Relaxed structures: Fm-3m PbS(100) on P4/nmm NdSF(001)

4 cells of PbS(100) on 5 of NdSF(001), with [01-1] along [120]; the film is strained by +4.6% and +4.6% in the plane and −1.4% along its normal. The learned potential PET-MAD placed the film on the substrate, for up to three pairs of terminations. DFT then relaxed up to 6 Å on each side of the interface, with the rest of the substrate held and the rest of the film rigid, and the same atoms of each slab alone.

The interface (30 F, 30 Nd, 32 Pb and 62 S atoms), relaxed in r2SCAN+rVV10:
154
Lattice="3.932 7.8641 0 -7.8641 3.932 0 0 0 56" pbc="T T F"
S -5.893 3.931 6.589
S -1.961 3.931 6.589
S -5.893 7.863 6.589
S -1.961 7.863 6.589
S 1.971 7.863 6.589
Nd 0.005 1.96 7.543
Nd -3.926 5.892 7.543
Nd 0.006 5.892 7.543
Nd -3.926 9.824 7.543
Nd 0.006 9.824 7.543
F -1.963 1.962 9.2
F -3.925 3.928 9.202
F 0.007 3.928 9.202
F -5.895 5.894 9.2
F -1.963 5.894 9.2
F 1.969 5.894 9.2
F -3.925 7.86 9.202
F 0.007 7.86 9.202
F -1.963 9.826 9.2
F -3.925 11.792 9.202
Nd -5.898 3.93 10.841
Nd -1.966 3.93 10.841
Nd -5.898 7.862 10.841
Nd -1.966 7.862 10.841
Nd 1.966 7.862 10.841
S -3.932 1.966 11.739
S 0 1.966 11.739
S -3.932 5.898 11.739
S 0 5.898 11.739
S -3.932 9.83 11.739
S -5.898 3.932 13.791
S -1.966 3.932 13.791
S 1.966 3.932 13.791
S -1.966 7.864 13.791
S 1.966 7.864 13.791
Nd -3.932 1.966 14.642
Nd 0 1.966 14.642
Nd -3.932 5.898 14.642
Nd 0 5.898 14.642
Nd -3.932 9.83 14.642
F 0 0 16.214
F -1.966 1.966 16.214
F -3.932 3.932 16.214
F 0 3.932 16.214
F -5.898 5.898 16.214
F -1.966 5.898 16.214
F 1.966 5.898 16.214
F -3.932 7.864 16.214
F 0 7.864 16.214
F -1.966 9.83 16.214
Nd -5.898 3.932 17.787
Nd -1.966 3.932 17.787
Nd 1.966 3.932 17.787
Nd -1.966 7.864 17.787
Nd 1.966 7.864 17.787
S -3.932 1.966 18.637
S 0 1.966 18.637
S -3.932 5.898 18.637
S 0 5.898 18.637
S -3.932 9.83 18.637
S -5.898 3.932 20.69
S -1.966 3.932 20.69
S 1.966 3.932 20.69
S -1.966 7.864 20.69
S 1.966 7.864 20.69
Nd 0.004 1.965 21.54
Nd -3.936 5.899 21.543
Nd -0.003 5.903 21.542
Nd -3.929 9.829 21.545
Nd -0.005 9.824 21.544
F -1.956 1.962 23.106
F -3.938 3.913 23.112
F 0.001 3.947 23.1
F -5.894 5.896 23.098
F -1.989 5.903 23.11
F 1.971 5.902 23.125
F -3.937 7.871 23.137
F -0.006 7.862 23.101
F -1.974 9.821 23.138
F -3.927 11.791 23.125
Nd -5.885 3.927 24.7
Nd -1.969 3.933 24.66
Nd 1.951 3.934 24.687
Nd -1.983 7.842 24.729
Nd 1.962 7.873 24.674
S 0.034 2.006 25.576
S -3.969 5.861 25.604
S -0.039 5.921 25.58
S -3.944 9.847 25.64
S 0.036 9.789 25.593
Pb -1.712 4.498 28.573
S -5.114 3.055 28.72
Pb -6.1 6.069 28.705
S -2.527 7.141 28.655
Pb -0.05 8.351 28.689
S -0.769 1.011 28.784
S 0.992 4.854 28.751
Pb -3.862 10.123 28.771
S -2.012 4.075 31.285
Pb -1.065 1.259 31.503
Pb -4.809 3.278 31.482
Pb 1.111 5.192 31.516
S -5.686 6.094 31.471
Pb -2.965 7.15 31.496
S 0.188 8.084 31.479
S -3.976 9.898 31.596
S -0.919 1.181 34.541
S -4.851 3.147 34.541
Pb -1.902 4.13 34.541
S 1.047 5.113 34.541
Pb -5.834 6.096 34.541
S -2.885 7.079 34.541
Pb 0.064 8.062 34.541
Pb -3.868 10.028 34.541
Pb -0.919 1.181 37.473
Pb -4.851 3.147 37.473
S -1.902 4.13 37.473
Pb 1.047 5.113 37.473
S -5.834 6.096 37.473
Pb -2.885 7.079 37.473
S 0.064 8.062 37.473
S -3.868 10.028 37.473
S -0.919 1.181 40.405
S -4.851 3.147 40.405
Pb -1.902 4.13 40.405
S 1.047 5.113 40.405
Pb -5.834 6.096 40.405
S -2.885 7.079 40.405
Pb 0.064 8.062 40.405
Pb -3.868 10.028 40.405
Pb -0.919 1.181 43.336
Pb -4.851 3.147 43.336
S -1.902 4.13 43.336
Pb 1.047 5.113 43.336
S -5.834 6.096 43.336
Pb -2.885 7.079 43.336
S 0.064 8.062 43.336
S -3.868 10.028 43.336
S -0.908 1.079 46.496
S -4.84 3.045 46.496
Pb -1.903 4.14 46.458
S 1.058 5.011 46.496
Pb -5.835 6.106 46.458
S -2.874 6.977 46.496
Pb 0.063 8.072 46.458
Pb -3.869 10.038 46.458
Pb -0.943 1.313 49.22
Pb -4.875 3.279 49.22
S -1.878 3.924 49.193
Pb 1.023 5.245 49.22
S -5.81 5.889 49.193
Pb -2.909 7.211 49.22
S 0.088 7.856 49.193
S -3.844 9.822 49.193

The strained slab of Fm-3m PbS(100) alone (32 Pb and 32 S atoms), relaxed in r2SCAN+rVV10:
64
Lattice="3.932 7.8641 0 -7.8641 3.932 0 0 0 33.6" pbc="T T F"
Pb -2.129 4.24 6.51
Pb -5.671 5.999 6.511
Pb 0.23 7.968 6.511
Pb -4.094 10.137 6.509
S -1.06 0.971 6.569
S -4.771 3.364 6.566
S 1.126 5.328 6.568
S -3.025 6.87 6.571
S -1.8 4.069 9.242
S -5.991 6.151 9.242
S -0.092 8.128 9.246
S -3.762 9.971 9.243
Pb -0.903 1.281 9.307
Pb -4.936 3.063 9.305
Pb 0.967 5.029 9.297
Pb -2.867 7.184 9.305
S -0.954 1.189 12.412
S -4.886 3.155 12.412
Pb -1.937 4.138 12.412
S 1.012 5.121 12.412
Pb -5.869 6.104 12.412
S -2.92 7.087 12.412
Pb 0.029 8.07 12.412
Pb -3.903 10.036 12.412
Pb -0.954 1.189 15.344
Pb -4.886 3.155 15.344
S -1.937 4.138 15.344
Pb 1.012 5.121 15.344
S -5.869 6.104 15.344
Pb -2.92 7.087 15.344
S 0.029 8.07 15.344
S -3.903 10.036 15.344
S -0.954 1.189 18.276
S -4.886 3.155 18.276
Pb -1.937 4.138 18.276
S 1.012 5.121 18.276
Pb -5.869 6.104 18.276
S -2.92 7.087 18.276
Pb 0.029 8.07 18.276
Pb -3.903 10.036 18.276
Pb -0.954 1.189 21.207
Pb -4.886 3.155 21.207
S -1.937 4.138 21.207
Pb 1.012 5.121 21.207
S -5.869 6.104 21.207
Pb -2.92 7.087 21.207
S 0.029 8.07 21.207
S -3.903 10.036 21.207
Pb -1.937 4.147 24.328
Pb -5.869 6.113 24.328
Pb 0.029 8.079 24.328
Pb -3.903 10.045 24.328
S -0.943 1.087 24.367
S -4.875 3.053 24.367
S 1.023 5.019 24.367
S -2.909 6.985 24.367
Pb -0.978 1.32 27.091
Pb -4.91 3.286 27.091
S -1.913 3.931 27.064
Pb 0.988 5.252 27.091
S -5.845 5.897 27.064
Pb -2.944 7.218 27.091
S 0.053 7.863 27.064
S -3.879 9.829 27.064
